Relaxed structures from a DFT study of an adatom of Mo on the S face on free-standing monolayer MoSSe (Janus 2H)

They can include metastable forms and reference structures, such as a clean host or a free molecule. Learned potentials proposed many of the starting structures, and made any amorphous part.

A slab (Mo37S36Se36, net moment 4 μB), relaxed in HSE06:
109
Lattice="19.289 0 0 -9.6445 16.7047 0 0 0 19" pbc="T T F"
Se 3.217 1.853 7.204
Se 6.427 1.852 7.17
Se 9.645 1.853 7.154
Se 12.863 1.852 7.171
Se 16.073 1.852 7.205
Se -1.605 4.619 7.192
Se 1.606 4.62 7.191
Se 4.821 4.633 7.17
Se 8.037 4.636 7.154
Se 11.253 4.636 7.155
Se 14.469 4.633 7.171
Se -3.214 7.417 7.157
Se 0 7.411 7.164
Se 3.214 7.417 7.156
Se 6.431 7.42 7.154
Se 9.645 7.421 7.154
Se 12.859 7.42 7.154
Se -4.824 10.206 7.156
Se -1.608 10.203 7.151
Se 1.608 10.203 7.15
Se 4.824 10.206 7.155
Se 8.039 10.208 7.169
Se 11.25 10.208 7.17
Se -6.442 12.998 7.191
Se -3.222 12.992 7.163
Se 0 12.989 7.15
Se 3.222 12.992 7.162
Se 6.441 12.997 7.19
Se 9.645 12.989 7.204
Se -4.835 15.779 7.19
Se -1.609 15.773 7.156
Se 1.61 15.773 7.156
Se 4.835 15.779 7.19
Se 0.001 1.803 7.298
Se -8.077 15.798 7.297
Se 8.075 15.796 7.296
Mo 8.043 2.782 8.84
Mo 11.247 2.782 8.841
Mo 6.435 5.568 8.84
Mo 9.645 5.564 8.836
Mo 12.855 5.568 8.841
Mo -4.822 8.349 8.837
Mo 4.822 8.349 8.836
Mo 8.036 8.343 8.84
Mo 11.253 8.343 8.84
Mo -1.608 8.352 8.838
Mo 1.608 8.352 8.838
Mo -3.211 11.13 8.837
Mo 0 11.132 8.832
Mo 3.211 11.13 8.837
Mo -1.603 13.915 8.837
Mo 1.603 13.914 8.837
Mo 0 16.7 8.836
Mo 3.265 0.024 8.907
Mo 16.025 0.022 8.907
Mo 1.657 2.807 8.908
Mo 4.836 2.788 8.867
Mo 14.454 2.787 8.868
Mo 17.635 2.805 8.909
Mo -3.218 5.577 8.854
Mo 0 5.572 8.866
Mo 3.218 5.577 8.853
Mo -6.42 11.123 8.852
Mo 6.42 11.123 8.852
Mo 9.644 11.119 8.867
Mo -4.814 13.913 8.865
Mo 4.814 13.912 8.865
Mo 8.036 13.863 8.907
Mo 11.252 13.864 8.907
Mo -3.201 16.696 8.852
Mo 3.201 16.696 8.853
Mo 9.641 16.694 9.048
S 3.262 1.878 10.413
S 6.454 1.853 10.366
S 9.645 1.851 10.354
S 12.836 1.853 10.367
S 16.029 1.876 10.413
S 8.042 4.639 10.353
S 11.247 4.639 10.354
S -1.623 4.681 10.392
S 1.625 4.682 10.392
S 4.836 4.656 10.366
S 14.454 4.655 10.367
S -3.217 7.435 10.359
S 0 7.44 10.362
S 3.217 7.435 10.358
S 6.429 7.421 10.354
S 9.645 7.415 10.353
S 12.86 7.421 10.355
S -4.81 10.195 10.358
S -1.604 10.207 10.352
S 1.604 10.206 10.351
S 4.81 10.195 10.358
S 8.027 10.184 10.366
S 11.262 10.184 10.366
S 9.644 12.939 10.412
S -6.398 12.952 10.39
S -3.198 12.979 10.361
S 0 12.984 10.351
S 3.197 12.978 10.361
S 6.397 12.95 10.39
S -4.772 15.764 10.391
S -1.593 15.766 10.358
S 1.593 15.766 10.358
S 4.772 15.763 10.391
S 0.002 1.993 10.483
S -7.912 15.703 10.482
S 7.911 15.7 10.482
Mo 9.642 16.697 11.85

A slab (Mo37S36Se36, net moment 4 μB), relaxed in HSE06:
109
Lattice="19.289 0 0 -9.6445 16.7047 0 0 0 19" pbc="T T F"
Se -3.216 7.424 7.148
Se 0 7.424 7.148
Se -1.608 10.209 7.148
Se -0.001 1.843 7.187
Se 16.076 1.841 7.188
Se 3.214 1.854 7.166
Se 6.43 1.856 7.151
Se 9.646 1.856 7.152
Se 12.861 1.853 7.168
Se -1.608 4.632 7.161
Se 1.607 4.638 7.153
Se 4.823 4.64 7.151
Se 8.038 4.641 7.152
Se 11.252 4.64 7.152
Se 14.468 4.638 7.154
Se 3.216 7.426 7.153
Se 6.432 7.427 7.167
Se 9.643 7.427 7.167
Se 12.858 7.426 7.154
Se -4.83 10.213 7.161
Se 1.614 10.212 7.16
Se 4.833 10.216 7.187
Se 8.037 10.207 7.2
Se 11.24 10.218 7.188
Se -6.443 12.998 7.187
Se -3.217 12.993 7.154
Se 0.002 12.993 7.154
Se 3.228 12.998 7.187
Se -8.035 15.778 7.2
Se -4.825 15.777 7.167
Se -1.607 15.778 7.151
Se 1.612 15.777 7.167
Se 4.822 15.777 7.201
Se 6.468 13.014 7.29
Se 9.604 13.017 7.292
Se 8.038 15.731 7.291
Mo 6.436 0.002 8.838
Mo 9.64 0.002 8.838
Mo 1.611 2.798 8.849
Mo 4.827 2.788 8.837
Mo 8.038 2.784 8.833
Mo 11.248 2.788 8.838
Mo -3.215 5.572 8.835
Mo 0.001 5.573 8.835
Mo 3.214 5.569 8.834
Mo 6.429 5.563 8.838
Mo 9.646 5.563 8.838
Mo 12.86 5.569 8.834
Mo -4.819 8.35 8.835
Mo 1.604 8.35 8.835
Mo 4.812 8.343 8.849
Mo -1.608 8.352 8.83
Mo -3.211 11.135 8.835
Mo -0.004 11.135 8.835
Mo -4.809 13.917 8.85
Mo -1.607 13.92 8.834
Mo 1.594 13.916 8.85
Mo 0.05 0.029 8.903
Mo 3.229 0.008 8.864
Mo 12.847 0.007 8.865
Mo 16.029 0.027 8.904
Mo -1.607 2.792 8.862
Mo 14.464 2.797 8.85
Mo 8.037 8.337 8.864
Mo 11.262 8.343 8.85
Mo -6.423 11.133 8.863
Mo 3.208 11.132 8.862
Mo 6.428 11.081 8.903
Mo 9.644 11.082 8.904
Mo -7.988 13.949 8.903
Mo 4.775 13.946 8.904
Mo 8.032 13.92 9.042
S -3.211 7.426 10.35
S -0.004 7.426 10.349
S -1.607 10.204 10.349
S 0.017 1.903 10.388
S 3.228 1.876 10.363
S 6.435 1.859 10.35
S 9.64 1.859 10.351
S 12.847 1.875 10.364
S 16.058 1.901 10.388
S 4.822 4.641 10.351
S 8.037 4.635 10.351
S 11.253 4.641 10.352
S -1.607 4.659 10.359
S 1.61 4.655 10.355
S 14.465 4.655 10.356
S 3.203 7.415 10.355
S 6.419 7.404 10.363
S 9.654 7.404 10.363
S 12.871 7.415 10.356
S -4.806 10.199 10.359
S 1.591 10.199 10.359
S 4.79 10.17 10.388
S 8.036 10.157 10.408
S 11.283 10.172 10.388
S -6.382 12.984 10.388
S -3.201 12.987 10.356
S -0.014 12.987 10.356
S 3.166 12.983 10.388
S -7.991 15.803 10.408
S -4.799 15.779 10.363
S -1.607 15.776 10.351
S 1.585 15.778 10.364
S 4.779 15.801 10.409
S 6.307 12.92 10.476
S 9.766 12.924 10.478
S 8.039 15.917 10.477
Mo 8.034 13.92 11.852

A slab (Mo37S36Se36, net moment 4 μB), relaxed in HSE06:
109
Lattice="19.289 0 0 -9.6445 16.7047 0 0 0 19" pbc="T T F"
Se -1.611 10.206 7.15
Se 3.211 1.854 7.203
Se 6.422 1.854 7.17
Se 9.641 1.855 7.154
Se 12.859 1.854 7.169
Se 16.069 1.855 7.203
Se -1.609 4.625 7.189
Se 1.603 4.623 7.19
Se 4.817 4.634 7.17
Se 8.033 4.638 7.154
Se 11.249 4.638 7.154
Se 14.465 4.636 7.169
Se -3.217 7.421 7.155
Se -0.003 7.415 7.162
Se 3.211 7.42 7.156
Se 6.427 7.422 7.154
Se 9.641 7.423 7.154
Se 12.855 7.422 7.153
Se -4.826 10.208 7.155
Se 1.606 10.206 7.15
Se 4.821 10.209 7.156
Se 8.036 10.209 7.169
Se 11.247 10.209 7.169
Se -6.443 12.998 7.189
Se -3.224 12.995 7.162
Se -0.002 12.992 7.15
Se 3.22 12.995 7.163
Se 6.44 13.001 7.19
Se 9.642 12.989 7.203
Se -4.839 15.781 7.19
Se -1.612 15.775 7.156
Se 1.607 15.775 7.156
Se 4.834 15.781 7.19
Se -0.005 1.809 7.295
Se -8.08 15.796 7.294
Se 8.077 15.8 7.297
Mo 8.039 2.784 8.84
Mo 11.243 2.784 8.84
Mo 6.43 5.57 8.84
Mo 9.641 5.566 8.835
Mo 12.852 5.57 8.84
Mo 8.033 8.345 8.84
Mo 11.25 8.345 8.84
Mo -1.611 8.355 8.837
Mo 1.605 8.355 8.837
Mo 4.819 8.351 8.836
Mo 14.464 8.351 8.836
Mo -3.214 11.132 8.837
Mo -0.003 11.135 8.832
Mo 3.209 11.132 8.837
Mo -1.606 13.917 8.837
Mo 1.601 13.917 8.837
Mo -0.003 16.702 8.836
Mo 3.257 0.023 8.906
Mo 16.024 0.027 8.907
Mo 1.649 2.809 8.906
Mo 4.831 2.789 8.867
Mo 14.45 2.79 8.866
Mo 17.629 2.812 8.905
Mo -3.221 5.581 8.851
Mo -0.004 5.575 8.864
Mo 3.215 5.579 8.852
Mo -6.422 11.124 8.851
Mo 6.417 11.126 8.852
Mo 9.642 11.119 8.866
Mo -4.817 13.914 8.864
Mo 4.813 13.915 8.865
Mo 8.036 13.864 8.907
Mo 11.25 13.862 8.905
Mo -3.205 16.699 8.852
Mo 3.199 16.699 8.852
Mo 0.004 0.001 9.046
S 3.254 1.878 10.411
S 6.449 1.855 10.366
S 9.641 1.853 10.354
S 12.833 1.856 10.365
S 16.026 1.882 10.411
S 8.038 4.641 10.353
S 11.244 4.641 10.353
S -1.628 4.686 10.39
S 1.62 4.684 10.389
S 4.831 4.657 10.366
S 14.451 4.658 10.365
S -3.22 7.438 10.357
S -0.003 7.442 10.36
S 3.214 7.437 10.358
S 6.425 7.423 10.354
S 9.641 7.417 10.353
S 12.857 7.423 10.353
S -4.813 10.197 10.357
S -1.606 10.209 10.351
S 1.601 10.209 10.351
S 4.808 10.198 10.358
S 8.024 10.186 10.366
S 11.26 10.186 10.365
S 9.643 12.938 10.411
S -6.4 12.952 10.39
S -3.201 12.981 10.36
S -0.003 12.986 10.351
S 3.196 12.981 10.361
S 6.396 12.954 10.391
S -4.777 15.765 10.389
S -1.596 15.769 10.358
S 1.591 15.769 10.358
S 4.772 15.767 10.391
S -0.006 1.998 10.479
S -7.916 15.701 10.479
S 7.912 15.705 10.483
Mo 0.002 0 11.85

A slab (Mo37S36Se36, charge -1, net moment 5 μB), relaxed in HSE06:
109
Lattice="19.289 0 0 -9.6445 16.7047 0 0 0 19" pbc="T T F"
Se 3.218 1.858 7.208
Se 6.426 1.856 7.178
Se 9.644 1.856 7.162
Se 12.862 1.856 7.178
Se 16.071 1.857 7.209
Se -1.606 4.626 7.199
Se 1.604 4.627 7.199
Se 4.821 4.637 7.178
Se 8.036 4.639 7.163
Se 11.252 4.639 7.164
Se 14.468 4.636 7.178
Se -3.215 7.421 7.165
Se -0.001 7.417 7.171
Se 3.214 7.422 7.165
Se 6.429 7.424 7.162
Se 9.644 7.425 7.164
Se 12.858 7.423 7.162
Se -4.825 10.209 7.165
Se -1.609 10.207 7.16
Se 1.607 10.207 7.16
Se 4.823 10.209 7.165
Se 8.038 10.21 7.178
Se 11.249 10.21 7.178
Se -6.44 13.001 7.198
Se -3.221 12.996 7.17
Se -0.001 12.993 7.16
Se 3.22 12.995 7.17
Se 6.438 13 7.198
Se 9.644 12.988 7.207
Se -4.835 15.781 7.198
Se -1.61 15.777 7.165
Se 1.609 15.777 7.165
Se 4.834 15.781 7.199
Se 0 1.813 7.305
Se -8.074 15.798 7.305
Se 8.073 15.797 7.304
Mo 9.644 0 8.842
Mo 8.043 2.784 8.847
Mo 11.245 2.784 8.847
Mo 6.433 5.573 8.847
Mo 9.644 5.568 8.842
Mo 12.855 5.573 8.848
Mo 8.034 8.346 8.847
Mo 11.254 8.346 8.847
Mo -1.606 8.356 8.845
Mo 1.605 8.356 8.845
Mo 4.822 8.352 8.842
Mo 14.465 8.351 8.842
Mo -3.212 11.136 8.845
Mo -0.001 11.136 8.838
Mo 3.21 11.136 8.844
Mo -1.606 13.917 8.845
Mo 1.604 13.917 8.845
Mo 3.266 0.035 8.912
Mo 16.024 0.033 8.913
Mo 1.663 2.811 8.912
Mo 4.834 2.791 8.872
Mo 14.454 2.791 8.872
Mo 17.627 2.809 8.914
Mo -3.219 5.58 8.86
Mo 0 5.58 8.871
Mo 3.218 5.58 8.859
Mo -6.422 11.127 8.859
Mo 6.42 11.126 8.859
Mo 9.644 11.122 8.872
Mo -4.813 13.914 8.87
Mo 4.811 13.914 8.87
Mo 8.041 13.858 8.911
Mo 11.247 13.859 8.912
Mo -3.203 16.701 8.859
Mo 3.202 16.701 8.86
Mo 19.287 -0.001 9.046
S 3.262 1.883 10.418
S 6.451 1.858 10.37
S 9.644 1.853 10.359
S 12.837 1.858 10.37
S 16.027 1.882 10.418
S 8.042 4.643 10.357
S 11.246 4.643 10.357
S -1.623 4.686 10.394
S 1.622 4.687 10.394
S 4.835 4.657 10.37
S 14.453 4.657 10.37
S -3.219 7.439 10.362
S -0.001 7.443 10.366
S 3.217 7.44 10.361
S 6.427 7.425 10.359
S 9.644 7.418 10.357
S 12.861 7.425 10.359
S -4.811 10.198 10.361
S -1.603 10.211 10.355
S 1.602 10.211 10.355
S 4.81 10.198 10.361
S 8.028 10.188 10.37
S 11.26 10.188 10.37
S 9.644 12.938 10.417
S -6.398 12.956 10.393
S -3.199 12.983 10.366
S -0.001 12.987 10.355
S 3.198 12.982 10.366
S 6.396 12.956 10.393
S -4.775 15.766 10.393
S -1.593 15.771 10.361
S 1.592 15.771 10.361
S 4.774 15.765 10.394
S 0 1.997 10.481
S -7.912 15.705 10.481
S 7.916 15.705 10.477
Mo 0.001 -0.001 11.84

A slab (Mo37S36Se36, charge -1, net moment 3 μB), relaxed in HSE06:
109
Lattice="19.289 0 0 -9.6445 16.7047 0 0 0 19" pbc="T T F"
Se 6.429 1.858 7.236
Se 9.645 1.858 7.225
Se 12.862 1.857 7.238
Se 4.822 4.641 7.243
Se 8.037 4.646 7.232
Se 11.253 4.645 7.233
Se 14.468 4.638 7.246
Se -3.215 7.421 7.238
Se -0.001 7.413 7.242
Se 3.214 7.423 7.235
Se 6.432 7.432 7.237
Se 9.645 7.436 7.24
Se 12.857 7.431 7.238
Se -4.826 10.212 7.239
Se -1.609 10.203 7.23
Se 1.606 10.203 7.229
Se 4.824 10.211 7.237
Se -3.22 12.991 7.236
Se -0.001 12.987 7.224
Se 3.217 12.99 7.235
Se -4.822 15.775 7.245
Se -1.607 15.774 7.225
Se 1.606 15.773 7.226
Se 4.822 15.775 7.249
Se 3.218 1.862 7.266
Se 16.074 1.858 7.272
Se -1.606 4.621 7.263
Se 1.606 4.624 7.26
Se 8.042 10.225 7.257
Se 11.245 10.226 7.258
Se -6.445 13.007 7.272
Se 6.44 13.005 7.271
Se 9.643 13.013 7.3
Se -8.055 15.801 7.345
Se 8.048 15.795 7.342
Se 0.001 1.807 7.355
Mo 4.841 2.791 8.933
Mo 8.043 2.786 8.911
Mo 11.246 2.786 8.912
Mo 14.45 2.788 8.937
Mo -3.215 5.579 8.929
Mo 0 5.571 8.939
Mo 3.215 5.58 8.926
Mo 6.434 5.576 8.917
Mo 9.645 5.573 8.915
Mo 12.856 5.575 8.919
Mo -4.82 8.354 8.919
Mo -1.608 8.354 8.917
Mo 1.606 8.354 8.916
Mo 4.819 8.354 8.917
Mo 8.036 8.356 8.925
Mo 11.253 8.356 8.926
Mo -6.417 11.134 8.935
Mo -3.209 11.133 8.916
Mo -0.001 11.133 8.909
Mo 3.206 11.132 8.915
Mo 6.414 11.132 8.934
Mo -4.806 13.917 8.937
Mo -1.602 13.915 8.909
Mo 1.6 13.915 8.909
Mo 4.802 13.914 8.938
Mo -3.198 16.699 8.918
Mo 0 16.703 8.906
Mo 3.197 16.699 8.92
Mo 3.289 0.018 8.959
Mo 16.004 0.011 8.966
Mo 1.655 2.806 8.965
Mo 17.639 2.803 8.97
Mo 9.643 11.137 8.956
Mo -8.022 13.895 8.992
Mo 8.016 13.893 8.993
Mo 9.634 16.664 9.059
S 6.452 1.855 10.433
S 9.644 1.853 10.424
S 12.836 1.854 10.436
S 8.04 4.642 10.428
S 11.248 4.641 10.429
S 4.833 4.655 10.437
S 14.456 4.653 10.441
S -3.215 7.435 10.438
S 0 7.436 10.439
S 3.214 7.435 10.437
S 6.427 7.427 10.434
S 9.644 7.424 10.436
S 12.861 7.427 10.436
S -4.807 10.202 10.44
S -1.603 10.208 10.431
S 1.601 10.208 10.43
S 4.805 10.201 10.439
S -3.194 12.984 10.436
S -0.001 12.987 10.425
S 3.191 12.982 10.437
S -1.593 15.77 10.426
S 1.591 15.769 10.427
S 0.004 1.937 10.544
S 3.262 1.876 10.468
S 16.031 1.872 10.473
S -1.619 4.671 10.462
S 1.62 4.672 10.461
S 8.024 10.2 10.451
S 11.263 10.201 10.452
S -6.389 12.967 10.468
S 6.384 12.962 10.469
S 9.643 12.972 10.492
S -4.765 15.766 10.462
S 4.762 15.764 10.463
S -7.848 15.707 10.629
S 7.829 15.691 10.645
Mo 9.632 16.598 11.776

A slab (Mo37S36Se36, charge +2, net moment 4 μB), relaxed in rev-vdW-DF2:
109
Lattice="19.416 0 0 -9.708 16.8147 0 0 0 19" pbc="T T F"
Se 4.859 10.271 7.147
Se -0.002 13.078 7.149
Se 3.222 1.877 7.197
Se 6.467 1.873 7.163
Se 9.71 1.873 7.163
Se 12.951 1.876 7.198
Se 1.624 4.666 7.197
Se 4.855 4.672 7.169
Se 8.094 4.672 7.158
Se 11.334 4.673 7.181
Se 14.568 4.666 7.224
Se -3.241 7.462 7.196
Se 0.005 7.472 7.18
Se 3.241 7.468 7.162
Se 6.477 7.47 7.151
Se 9.712 7.469 7.158
Se 12.945 7.463 7.181
Se -4.859 10.27 7.162
Se -1.621 10.269 7.161
Se 1.621 10.274 7.15
Se 8.094 10.271 7.151
Se 11.325 10.269 7.158
Se -6.48 13.079 7.162
Se -3.243 13.078 7.155
Se 3.238 13.075 7.15
Se 6.478 13.074 7.163
Se 9.706 13.075 7.169
Se -8.106 15.886 7.197
Se -4.868 15.887 7.169
Se -1.623 15.885 7.155
Se 1.621 15.885 7.161
Se 4.857 15.875 7.181
Se 8.095 15.876 7.198
Se -0.014 1.875 7.267
Se 16.179 1.869 7.258
Se -1.62 4.669 7.256
Mo 3.232 0.001 8.897
Mo 6.469 0.002 8.869
Mo 9.705 0 8.867
Mo 1.635 2.82 8.936
Mo 4.862 2.808 8.885
Mo 8.088 2.806 8.869
Mo 11.313 2.804 8.89
Mo 14.535 2.804 8.949
Mo 0.041 5.627 8.915
Mo 3.251 5.612 8.891
Mo 6.479 5.608 8.868
Mo 9.705 5.607 8.875
Mo 12.937 5.608 8.91
Mo 16.165 5.626 8.947
Mo -1.615 8.412 8.887
Mo 1.63 8.417 8.872
Mo 4.862 8.408 8.862
Mo 8.091 8.405 8.862
Mo 11.321 8.406 8.875
Mo 14.554 8.416 8.889
Mo -3.239 11.211 8.866
Mo 0.003 11.21 8.86
Mo 3.24 11.206 8.857
Mo 6.474 11.201 8.862
Mo 9.707 11.2 8.868
Mo 12.939 11.207 8.869
Mo -4.858 14.011 8.869
Mo -1.62 14.012 8.859
Mo 1.618 14.008 8.86
Mo 4.85 13.995 8.873
Mo 8.09 13.994 8.891
Mo 11.323 14.001 8.885
Mo 3.233 16.808 8.888
Mo 6.473 16.766 8.917
Mo 9.7 16.789 8.937
Mo 17.791 2.806 8.971
S 3.274 1.867 10.438
S 6.482 1.867 10.409
S 9.691 1.862 10.41
S 12.895 1.85 10.437
S 4.877 4.68 10.416
S 8.089 4.673 10.406
S 11.302 4.673 10.425
S -3.246 7.523 10.436
S 0.023 7.516 10.424
S 3.254 7.492 10.409
S 6.478 7.477 10.4
S 9.7 7.476 10.406
S 12.929 7.491 10.425
S -4.859 10.291 10.409
S -1.615 10.291 10.404
S 1.625 10.288 10.398
S 4.857 10.273 10.395
S 8.088 10.267 10.4
S 11.323 10.274 10.406
S -6.467 13.068 10.408
S -3.235 13.08 10.398
S -0.002 13.078 10.393
S 3.227 13.063 10.398
S 6.463 13.05 10.409
S 9.711 13.051 10.416
S -8.071 15.846 10.438
S 4.827 15.837 10.425
S -4.846 15.875 10.411
S -1.62 15.877 10.398
S 1.605 15.868 10.405
S 0.088 1.816 10.539
S 16.131 1.8 10.466
S -1.585 4.748 10.467
S 1.658 4.7 10.451
S 14.535 4.686 10.463
S 8.085 15.829 10.452
Mo 17.783 2.809 11.853

A slab (Mo37S36Se36, charge +1, net moment 5 μB), relaxed in rev-vdW-DF2:
109
Lattice="19.416 0 0 -9.708 16.8147 0 0 0 19" pbc="T T F"
Se 6.473 1.868 7.149
Se 9.708 1.868 7.149
Se 4.857 4.669 7.149
Se 8.09 4.67 7.149
Se 11.324 4.669 7.149
Se -3.237 7.472 7.147
Se 0.002 7.472 7.147
Se -1.617 10.277 7.147
Se -1.617 15.883 7.149
Se 0.002 1.859 7.176
Se 3.237 1.864 7.161
Se 12.944 1.864 7.161
Se 16.179 1.859 7.176
Se -1.617 4.663 7.156
Se 1.62 4.668 7.151
Se 14.561 4.668 7.151
Se 3.24 7.473 7.151
Se 6.476 7.474 7.161
Se 9.705 7.474 7.161
Se 12.941 7.473 7.151
Se -4.86 10.279 7.156
Se 1.625 10.279 7.156
Se 4.863 10.279 7.176
Se 8.09 10.276 7.188
Se 11.318 10.279 7.176
Se -6.478 13.083 7.176
Se -3.237 13.081 7.151
Se 0.002 13.081 7.151
Se 3.244 13.084 7.176
Se 6.488 13.087 7.246
Se 9.694 13.087 7.246
Se -8.09 15.88 7.188
Se -4.856 15.883 7.161
Se 1.622 15.883 7.161
Se 4.855 15.88 7.189
Se 8.09 15.863 7.246
Mo 0.024 0.017 8.91
Mo 3.246 0.005 8.882
Mo 6.476 0.002 8.861
Mo 9.705 0.002 8.861
Mo 12.935 0.005 8.883
Mo 16.157 0.017 8.91
Mo -1.617 2.805 8.878
Mo 1.625 2.809 8.87
Mo 4.859 2.804 8.861
Mo 8.09 2.802 8.857
Mo 11.322 2.804 8.861
Mo 14.557 2.809 8.87
Mo -3.237 5.606 8.858
Mo 0.002 5.606 8.858
Mo 3.238 5.603 8.857
Mo 6.473 5.6 8.861
Mo 9.708 5.6 8.861
Mo 12.943 5.604 8.857
Mo -4.853 8.405 8.858
Mo -1.617 8.407 8.853
Mo 1.618 8.405 8.858
Mo 4.852 8.398 8.87
Mo 8.09 8.396 8.882
Mo 11.33 8.398 8.87
Mo -6.47 11.208 8.878
Mo -3.234 11.21 8.858
Mo -0.001 11.21 8.858
Mo 3.234 11.208 8.878
Mo 6.47 11.181 8.91
Mo 9.711 11.18 8.91
Mo -8.063 14.024 8.91
Mo -4.844 14.013 8.87
Mo -1.617 14.014 8.857
Mo 1.61 14.014 8.87
Mo 4.828 14.024 8.91
Mo 8.09 14.012 8.964
S 0.014 1.904 10.42
S 3.249 1.882 10.404
S 6.477 1.871 10.394
S 9.704 1.871 10.394
S 12.932 1.882 10.405
S 16.167 1.904 10.42
S -1.618 4.683 10.397
S 1.622 4.681 10.396
S 4.855 4.67 10.394
S 8.09 4.665 10.394
S 11.326 4.67 10.394
S 14.559 4.681 10.396
S -3.234 7.474 10.39
S -0.001 7.474 10.39
S 3.229 7.465 10.396
S 6.467 7.456 10.404
S 9.714 7.456 10.404
S 12.952 7.465 10.396
S 4.831 10.246 10.42
S 8.091 10.242 10.434
S 11.35 10.246 10.42
S -4.843 10.269 10.397
S -1.618 10.273 10.39
S 1.608 10.269 10.397
S -6.434 13.072 10.42
S -3.225 13.076 10.396
S -0.01 13.076 10.396
S 3.199 13.072 10.42
S -8.061 15.897 10.434
S -4.836 15.884 10.404
S -1.618 15.881 10.394
S 1.601 15.884 10.405
S 4.826 15.897 10.434
S 6.381 13.025 10.497
S 9.8 13.025 10.496
S 8.091 15.986 10.497
Mo 8.09 14.011 11.853

A slab (Mo37S36Se36, net moment 4 μB), relaxed in rev-vdW-DF2:
109
Lattice="19.416 0 0 -9.708 16.8147 0 0 0 19" pbc="T T F"
Se 6.466 1.869 7.23
Se 9.708 1.87 7.216
Se 12.95 1.869 7.231
Se 4.852 4.666 7.23
Se 8.089 4.67 7.216
Se 11.328 4.67 7.216
Se 14.565 4.665 7.231
Se -3.235 7.469 7.218
Se 0 7.465 7.224
Se 3.236 7.47 7.218
Se 6.473 7.473 7.216
Se 9.708 7.475 7.216
Se 12.943 7.473 7.216
Se -4.857 10.278 7.218
Se -1.619 10.275 7.212
Se 1.619 10.275 7.212
Se 4.857 10.278 7.218
Se 8.094 10.281 7.231
Se 11.323 10.281 7.231
Se -3.243 13.082 7.224
Se 0 13.08 7.212
Se 3.243 13.082 7.224
Se -1.621 15.882 7.218
Se 1.622 15.882 7.218
Se 0.001 1.825 7.342
Se 3.233 1.866 7.263
Se 16.185 1.865 7.264
Se -1.614 4.654 7.251
Se 1.615 4.655 7.251
Se -6.485 13.089 7.252
Se 6.485 13.089 7.251
Se 9.709 13.083 7.264
Se -8.127 15.903 7.343
Se -4.87 15.886 7.251
Se 4.87 15.886 7.251
Se 8.128 15.901 7.342
Mo 6.484 -0.002 8.938
Mo 9.708 0.001 8.923
Mo 8.095 2.804 8.927
Mo 11.322 2.804 8.927
Mo -3.24 5.615 8.938
Mo 3.24 5.616 8.938
Mo 6.476 5.608 8.927
Mo 9.709 5.605 8.922
Mo 12.941 5.608 8.927
Mo -4.854 8.407 8.923
Mo -1.618 8.411 8.924
Mo 1.619 8.411 8.924
Mo 4.855 8.407 8.923
Mo 8.09 8.403 8.927
Mo 11.327 8.403 8.927
Mo -6.464 11.201 8.939
Mo -3.233 11.208 8.924
Mo 0 11.21 8.918
Mo 3.233 11.208 8.924
Mo 6.465 11.201 8.939
Mo -1.614 14.011 8.924
Mo 1.615 14.011 8.924
Mo 3.225 16.813 8.938
Mo 3.272 0.022 8.991
Mo 16.145 0.021 8.991
Mo 1.655 2.823 8.99
Mo 4.866 2.809 8.953
Mo 14.551 2.809 8.953
Mo 17.763 2.822 8.99
Mo 0 5.614 8.951
Mo 9.708 11.197 8.953
Mo -4.846 14.008 8.952
Mo 4.847 14.008 8.952
Mo 8.091 13.97 8.991
Mo 11.326 13.97 8.991
Mo -0.001 0.001 9.094
S 3.274 1.891 10.513
S 6.492 1.871 10.471
S 9.708 1.867 10.459
S 12.924 1.871 10.472
S 16.144 1.889 10.513
S -1.632 4.715 10.493
S 1.633 4.715 10.493
S 4.866 4.687 10.471
S 8.095 4.673 10.458
S 11.322 4.673 10.458
S 14.551 4.687 10.472
S -3.238 7.487 10.462
S 0 7.492 10.467
S 3.239 7.487 10.462
S 6.471 7.474 10.459
S 9.708 7.469 10.458
S 12.946 7.474 10.459
S -4.843 10.267 10.462
S -1.614 10.278 10.456
S 1.615 10.278 10.456
S 4.843 10.267 10.463
S 8.082 10.257 10.472
S 11.335 10.257 10.472
S -6.441 13.043 10.494
S 6.441 13.043 10.494
S 9.708 13.035 10.514
S -3.219 13.069 10.467
S 0 13.074 10.456
S 3.22 13.068 10.467
S -4.808 15.872 10.493
S -1.605 15.876 10.462
S 1.605 15.876 10.462
S 4.808 15.871 10.494
S 0.001 2.032 10.625
S -7.946 15.798 10.628
S 7.949 15.799 10.625
Mo 0.001 0 11.788
